Relaxed structures: P63/mmc MoS2(0001) on I-42d AgAlTe2(103)

8 cells of MoS2(0001) on 1 of AgAlTe2(103), with [11-20] along [010]; the film is strained by +2.3% and −0.2% in the plane and +0.0% along its normal. The learned potential PET-MAD placed the film on the substrate, for up to three pairs of terminations. DFT then relaxed up to 6 Å on each side of the interface, with the rest of the substrate held and the rest of the film rigid, and the same atoms of each slab alone.

The interface (12 Ag, 12 Al, 32 Mo, 64 S and 24 Te atoms), relaxed in r2SCAN+rVV10:
144
Lattice="6.3378 0 0 -3.1689 11.2497 0 0 0 57.6" pbc="T T F"
Te -1.694 10.504 6.553
Te -1.459 6.382 7.582
Al -0.583 8.826 7.944
Te 4.734 2.262 8.713
Ag 0.257 0.035 8.868
Al -0.395 4.503 8.967
Te 1.458 9.203 9.519
Ag 3.272 7.072 9.789
Te 1.724 4.788 10.37
Al 3.191 2.597 10.791
Te 1.681 0.517 11.221
Al 0.025 9.657 11.656
Te -1.588 7.63 12.121
Ag 0 5.362 12.497
Te 4.625 3.219 12.921
Ag 0 1.076 13.345
Te 1.584 10.074 13.699
Al 3.169 8.04 14.192
Te 1.713 5.897 14.615
Al 3.169 3.754 15.039
Te 1.584 1.72 15.531
Ag 0 10.718 15.886
Te -1.713 8.575 16.309
Ag 0 6.432 16.733
Te 4.753 4.181 17.088
Al 0 2.146 17.58
Te 4.882 0.003 18.004
Al 3.169 9.11 18.427
Te 1.584 7.076 18.92
Ag 3.169 4.824 19.275
Te 1.456 2.681 19.698
Ag 3.169 0.538 20.122
Te -1.584 9.536 20.477
Al 0 7.502 20.969
Te -1.456 5.359 21.392
Al 0.049 3.24 21.844
Te 4.787 1.183 22.26
Ag 3.168 10.167 22.71
Te 1.479 7.956 23.111
Ag 3.541 5.869 23.777
Te 1.641 3.711 23.876
Al 3.238 1.625 24.329
Al -0.508 8.369 24.712
Te -1.486 10.761 24.86
Ag -0.595 4.316 25.426
Te -1.698 6.725 26.157
Te 4.36 2.217 26.537
Ag 0.105 0.542 26.862
S 0.591 0.185 29.454
S 3.768 0.174 29.476
S 2.18 3.004 29.491
S 5.37 3.009 29.521
S 0.6 5.788 29.486
S 3.764 5.785 29.494
S -0.981 8.607 29.468
S 2.178 8.605 29.465
Mo 2.184 1.123 31.013
Mo 5.349 1.123 31.023
Mo 3.77 3.93 31.047
Mo -0.986 6.743 31.023
Mo 2.182 6.745 31.027
Mo -2.57 9.553 31.004
Mo 0.597 9.556 31.021
Mo 0.605 3.935 31.063
S 0.6 0.168 32.55
S 3.764 0.174 32.564
S 2.189 2.973 32.588
S 5.353 2.979 32.594
S 0.599 5.816 32.583
S 3.768 5.808 32.578
S -0.991 8.616 32.559
S 2.187 8.619 32.56
S 2.183 1.148 35.676
S 5.352 1.148 35.676
S 0.599 3.96 35.676
S 3.768 3.96 35.676
S -0.986 6.773 35.676
S 2.183 6.773 35.676
S -2.57 9.585 35.676
S 0.599 9.585 35.676
Mo 0.599 0.205 37.224
Mo 3.768 0.205 37.224
Mo 2.183 3.017 37.224
Mo 5.352 3.017 37.224
Mo 0.599 5.829 37.224
Mo 3.768 5.829 37.224
Mo -0.986 8.642 37.224
Mo 2.183 8.642 37.224
S 2.183 1.148 38.772
S 5.352 1.148 38.772
S 0.599 3.961 38.772
S 3.767 3.961 38.772
S -0.986 6.773 38.772
S 2.183 6.773 38.772
S -2.57 9.585 38.772
S 0.599 9.585 38.772
S 0.592 0.202 41.877
S 3.761 0.202 41.877
S 2.177 3.015 41.877
S 5.346 3.015 41.877
S 0.592 5.827 41.877
S 3.761 5.827 41.877
S -0.992 8.64 41.877
S 2.177 8.64 41.877
Mo 2.177 1.146 43.425
Mo 5.346 1.146 43.425
Mo 0.592 3.958 43.425
Mo 3.761 3.958 43.425
Mo -0.992 6.77 43.425
Mo 2.177 6.77 43.425
Mo -2.577 9.583 43.425
Mo 0.592 9.583 43.425
S 0.592 0.203 44.973
S 3.761 0.203 44.973
S 2.177 3.015 44.973
S 5.346 3.015 44.973
S 0.592 5.827 44.973
S 3.761 5.827 44.973
S -0.992 8.64 44.973
S 2.177 8.64 44.973
S 2.174 1.135 48.02
S 5.343 1.135 48.02
S 0.59 3.947 48.02
S 3.759 3.947 48.02
S -0.995 6.759 48.02
S 2.174 6.759 48.02
S -2.579 9.572 48.02
S 0.59 9.572 48.02
Mo 0.59 0.192 49.567
Mo 3.759 0.192 49.567
Mo 2.174 3.004 49.567
Mo 5.343 3.004 49.567
Mo 0.59 5.816 49.567
Mo 3.759 5.816 49.567
Mo -0.995 8.629 49.567
Mo 2.174 8.629 49.567
S 2.175 1.135 51.114
S 5.344 1.135 51.114
S 0.591 3.947 51.114
S 3.76 3.947 51.114
S -0.994 6.76 51.114
S 2.175 6.76 51.114
S -2.578 9.572 51.114
S 0.591 9.572 51.114

The strained slab of P63/mmc MoS2(0001) alone (32 Mo and 64 S atoms), relaxed in r2SCAN+rVV10:
96
Lattice="6.3378 0 0 -3.1689 11.2497 0 0 0 35.84" pbc="T T F"
S 0.597 0.17 7.132
S 3.766 0.17 7.132
S 2.181 2.983 7.132
S 5.35 2.983 7.132
S 0.597 5.795 7.132
S 3.766 5.795 7.132
S -0.987 8.608 7.132
S 2.182 8.608 7.132
Mo 2.18 1.113 8.678
Mo 5.349 1.114 8.678
Mo 0.596 3.926 8.678
Mo 3.765 3.926 8.678
Mo -0.988 6.739 8.678
Mo 2.18 6.739 8.678
Mo -2.573 9.551 8.679
Mo 0.596 9.551 8.679
S 0.596 0.17 10.226
S 3.765 0.17 10.226
S 2.18 2.983 10.226
S 5.349 2.983 10.225
S 0.596 5.795 10.226
S 3.765 5.795 10.225
S -0.989 8.607 10.226
S 2.18 8.607 10.226
S 2.183 1.1 13.271
S 5.351 1.1 13.271
S 0.598 3.913 13.271
S 3.767 3.913 13.271
S -0.986 6.725 13.271
S 2.183 6.725 13.271
S -2.571 9.537 13.271
S 0.598 9.537 13.271
Mo 0.598 0.157 14.818
Mo 3.767 0.157 14.818
Mo 2.183 2.969 14.818
Mo 5.351 2.969 14.818
Mo 0.598 5.782 14.818
Mo 3.767 5.782 14.818
Mo -0.986 8.594 14.818
Mo 2.183 8.594 14.818
S 2.183 1.1 16.366
S 5.351 1.1 16.366
S 0.598 3.913 16.366
S 3.767 3.913 16.366
S -0.986 6.725 16.366
S 2.183 6.725 16.366
S -2.571 9.538 16.366
S 0.598 9.538 16.366
S 0.592 0.155 19.471
S 3.761 0.155 19.471
S 2.176 2.967 19.471
S 5.345 2.967 19.471
S 0.592 5.78 19.471
S 3.761 5.78 19.471
S -0.993 8.592 19.471
S 2.176 8.592 19.471
Mo 2.176 1.098 21.019
Mo 5.345 1.098 21.019
Mo 0.592 3.91 21.019
Mo 3.761 3.91 21.019
Mo -0.993 6.723 21.019
Mo 2.176 6.723 21.019
Mo -2.577 9.535 21.019
Mo 0.592 9.535 21.019
S 0.592 0.155 22.567
S 3.761 0.155 22.567
S 2.176 2.967 22.567
S 5.345 2.967 22.567
S 0.592 5.78 22.567
S 3.761 5.78 22.567
S -0.993 8.592 22.567
S 2.176 8.592 22.567
S 2.174 1.087 25.614
S 5.343 1.087 25.614
S 0.589 3.899 25.614
S 3.758 3.899 25.614
S -0.995 6.712 25.614
S 2.174 6.712 25.614
S -2.58 9.524 25.614
S 0.589 9.524 25.614
Mo 0.589 0.144 27.162
Mo 3.758 0.144 27.162
Mo 2.174 2.956 27.162
Mo 5.343 2.956 27.162
Mo 0.589 5.769 27.162
Mo 3.758 5.769 27.162
Mo -0.995 8.581 27.162
Mo 2.174 8.581 27.162
S 2.175 1.087 28.708
S 5.343 1.087 28.708
S 0.59 3.9 28.708
S 3.759 3.9 28.708
S -0.994 6.712 28.708
S 2.174 6.712 28.708
S -2.579 9.524 28.708
S 0.59 9.524 28.708

The interface (12 Ag, 12 Al, 32 Mo, 64 S and 24 Te atoms), relaxed in r2SCAN+rVV10:
144
Lattice="6.3378 0 0 -3.1689 11.2497 0 0 0 57.6" pbc="T T F"
Te 1.027 9.081 6.66
Te 1.5 4.655 7.202
Ag 2.883 10.661 7.638
Ag 2.533 7.132 7.946
Te 1.832 0.604 8.723
Al 2.686 3.055 8.671
Al 0.073 9.588 8.973
Te -1.551 7.552 9.525
Ag 0.35 5.369 9.625
Te 4.675 3.336 10.304
Ag -0.087 1.049 10.736
Te 1.576 10.008 11.104
Al 3.219 8.01 11.568
Te 1.713 5.897 12.003
Al 3.169 3.754 12.427
Te 1.584 1.72 12.919
Ag 0 10.718 13.274
Te -1.713 8.575 13.698
Ag 0 6.432 14.121
Te 4.753 4.181 14.476
Al 0 2.146 14.968
Te 4.882 0.003 15.392
Al 3.169 9.11 15.816
Te 1.584 7.076 16.308
Ag 3.169 4.824 16.663
Te 1.456 2.681 17.086
Ag 3.169 0.538 17.51
Te -1.584 9.536 17.865
Al 0 7.502 18.357
Te -1.456 5.359 18.781
Al 0 3.216 19.204
Te 4.753 1.182 19.697
Ag 3.169 10.18 20.051
Te 1.456 8.037 20.475
Ag 3.169 5.894 20.899
Te 1.593 3.632 21.268
Al 3.204 1.607 21.743
Te -1.476 10.739 22.157
Al 0.009 8.648 22.608
Te -1.466 6.459 23.042
Ag 0.275 4.305 23.659
Te 4.73 2.188 23.79
Ag 3.102 11.115 24.362
Al 2.771 6.743 24.488
Te 1.432 8.914 24.802
Al 2.67 2.452 25.341
Te 1.79 4.842 25.923
Te 1.656 0.498 26.405
S 1.764 2.673 29.373
S 4.931 2.663 29.363
S 0.177 5.484 29.378
S 3.35 5.483 29.377
S -1.406 8.296 29.377
S 1.764 8.296 29.383
S -3.005 11.088 29.395
S 0.189 11.092 29.391
Mo 0.18 1.719 30.912
Mo 3.346 1.72 30.916
Mo 1.763 4.538 30.921
Mo 4.933 4.534 30.917
Mo 0.179 7.348 30.924
Mo 3.348 7.348 30.924
Mo -1.406 10.162 30.929
Mo 1.761 10.155 30.95
S 1.762 2.667 32.461
S 4.933 2.665 32.456
S 0.176 5.476 32.465
S 3.35 5.476 32.465
S -1.405 8.292 32.469
S 1.763 8.28 32.477
S -2.987 11.111 32.477
S 0.174 11.111 32.478
S 0.181 1.687 35.571
S 3.35 1.687 35.571
S 1.766 4.5 35.571
S 4.934 4.5 35.571
S 0.181 7.312 35.571
S 3.35 7.312 35.571
S -1.403 10.125 35.571
S 1.766 10.125 35.571
Mo 1.765 2.631 37.118
Mo 4.934 2.631 37.118
Mo 0.181 5.443 37.118
Mo 3.35 5.443 37.118
Mo -1.403 8.255 37.118
Mo 1.766 8.255 37.118
Mo -2.988 11.068 37.118
Mo 0.181 11.068 37.118
S 0.181 1.687 38.666
S 3.35 1.687 38.666
S 1.765 4.5 38.666
S 4.934 4.5 38.666
S 0.181 7.312 38.666
S 3.35 7.312 38.666
S -1.403 10.124 38.666
S 1.765 10.124 38.666
S 1.759 2.633 41.772
S 4.928 2.633 41.772
S 0.175 5.445 41.772
S 3.344 5.445 41.772
S -1.41 8.258 41.772
S 1.759 8.258 41.772
S -2.994 11.07 41.772
S 0.175 11.07 41.772
Mo 0.175 1.69 43.319
Mo 3.343 1.69 43.319
Mo 1.759 4.502 43.319
Mo 4.928 4.502 43.319
Mo 0.175 7.314 43.319
Mo 3.343 7.314 43.319
Mo -1.41 10.127 43.319
Mo 1.759 10.127 43.319
S 1.759 2.633 44.867
S 4.928 2.633 44.867
S 0.174 5.445 44.867
S 3.343 5.445 44.867
S -1.41 8.257 44.867
S 1.759 8.257 44.867
S -2.994 11.07 44.867
S 0.174 11.07 44.867
S 0.172 1.701 47.914
S 3.341 1.701 47.914
S 1.756 4.513 47.914
S 4.925 4.513 47.914
S 0.172 7.325 47.914
S 3.341 7.325 47.914
S -1.412 10.138 47.914
S 1.757 10.138 47.914
Mo 1.756 2.644 49.462
Mo 4.925 2.644 49.462
Mo 0.172 5.456 49.462
Mo 3.341 5.456 49.462
Mo -1.412 8.268 49.462
Mo 1.757 8.268 49.462
Mo -2.997 11.081 49.462
Mo 0.172 11.081 49.462
S 0.173 1.7 51.009
S 3.342 1.7 51.009
S 1.757 4.513 51.009
S 4.926 4.513 51.009
S 0.173 7.325 51.009
S 3.342 7.325 51.009
S -1.411 10.138 51.009
S 1.757 10.138 51.009
